Relaxed surfaces of HgSn3SbAs (P21/m)

Miller indices refer to the conventional cell with roughly a = 8.9 Å, b = 4.2 Å, c = 9.0 Å, beta = 93.3°. A slab's termination, or an adsorbate's site, needn't be the most stable one. Unless it was free, the lattice is the bulk crystal's, which may come from another functional.

A (100) slab (2 As, 2 Hg, 2 Sb and 6 Sn atoms), relaxed in RPBE:
12
Lattice="4.1897 0 0 0 9.1652 0 0 0 21.2256" pbc="T T F"
Hg 1.047 7.326 7.141
Sb 1.047 4.264 7.209
Sn 1.047 1.276 7.623
Sn 3.142 4.13 9.245
As 3.142 0.977 9.581
Sn 3.142 7.261 9.656
Sn 1.047 1.218 11.57
As 1.047 7.502 11.645
Sn 1.047 4.349 11.981
Sn 3.142 7.202 13.603
Sb 3.142 4.215 14.017
Hg 3.142 1.153 14.085

A (100) slab with CO added as an adsorbate (4 As, 1 C, 4 Hg, 1 O, 4 Sb and 12 Sn atoms), relaxed in RPBE with the first 12 atoms held:
26
Lattice="8.3794 0 0 0 9.1652 0 0 0 21.2256" pbc="T T F"
Hg 1.047 7.326 5.891
Hg 5.237 7.326 5.891
Sb 1.047 4.264 5.959
Sb 5.237 4.264 5.959
Sn 1.047 1.276 6.373
Sn 5.237 1.276 6.373
Sn 3.142 4.13 7.995
Sn 7.332 4.13 7.995
As 3.142 0.977 8.331
As 7.332 0.977 8.331
Sn 3.142 7.261 8.406
Sn 7.332 7.261 8.406
Sn 1.047 1.173 10.34
Sn 5.237 1.174 10.336
As 1.047 7.424 10.438
As 5.237 7.427 10.43
Sn 1.047 4.311 10.758
Sn 5.237 4.311 10.758
Sn 3.148 7.173 12.389
Sn 7.326 7.173 12.389
Hg 3.144 1.095 12.846
Hg 7.33 1.095 12.846
Sb 3.142 4.156 12.784
Sb 7.332 4.156 12.784
C 1.042 7.378 16.797
O 1.047 7.079 17.897

A (100) slab with CO2H added as an adsorbate (4 As, 1 C, 1 H, 4 Hg, 2 O, 4 Sb and 12 Sn atoms), relaxed in RPBE with the first 12 atoms held:
28
Lattice="8.3794 0 0 0 9.1652 0 0 0 21.2256" pbc="T T F"
Hg 1.047 7.326 5.891
Hg 5.237 7.326 5.891
Sb 1.047 4.264 5.959
Sb 5.237 4.264 5.959
Sn 1.047 1.276 6.373
Sn 5.237 1.276 6.373
Sn 3.142 4.13 7.995
Sn 7.332 4.13 7.995
As 3.142 0.977 8.331
As 7.332 0.977 8.331
Sn 3.142 7.261 8.406
Sn 7.332 7.261 8.406
As 5.261 7.281 10.178
Sn 5.224 1.098 10.269
Sn 1.047 1.182 10.309
As 1.098 7.443 10.604
Sn 1.042 4.338 10.711
Sn 5.227 4.29 10.674
Sn 7.215 7.185 12.39
Sb 3.156 4.17 12.712
Sb 7.305 4.152 12.702
Hg 7.29 1.127 12.798
Sn 2.99 7.253 12.77
Hg 3.086 1.168 12.889
O 0.249 7.343 14.608
C 1.486 7.303 14.586
O 2.167 7.287 15.77
H 1.498 7.297 16.493

A (100) slab (4 As, 4 Hg, 4 Sb and 12 Sn atoms), relaxed in RPBE with the first 12 atoms held:
24
Lattice="8.3794 0 0 0 9.1652 0 0 0 21.2256" pbc="T T F"
Hg 1.047 7.326 5.891
Hg 5.237 7.326 5.891
Sb 1.047 4.264 5.959
Sb 5.237 4.264 5.959
Sn 1.047 1.276 6.373
Sn 5.237 1.276 6.373
Sn 3.142 4.13 7.995
Sn 7.332 4.13 7.995
As 3.142 0.977 8.331
As 7.332 0.977 8.331
Sn 3.142 7.261 8.406
Sn 7.332 7.261 8.406
Sn 1.049 1.172 10.335
Sn 5.236 1.165 10.338
As 1.048 7.42 10.433
As 5.236 7.412 10.439
Sn 1.051 4.316 10.769
Sn 5.242 4.309 10.765
Sn 3.143 7.189 12.394
Sn 7.335 7.196 12.396
Hg 3.145 1.114 12.846
Hg 7.334 1.124 12.847
Sb 3.149 4.172 12.792
Sb 7.334 4.177 12.793
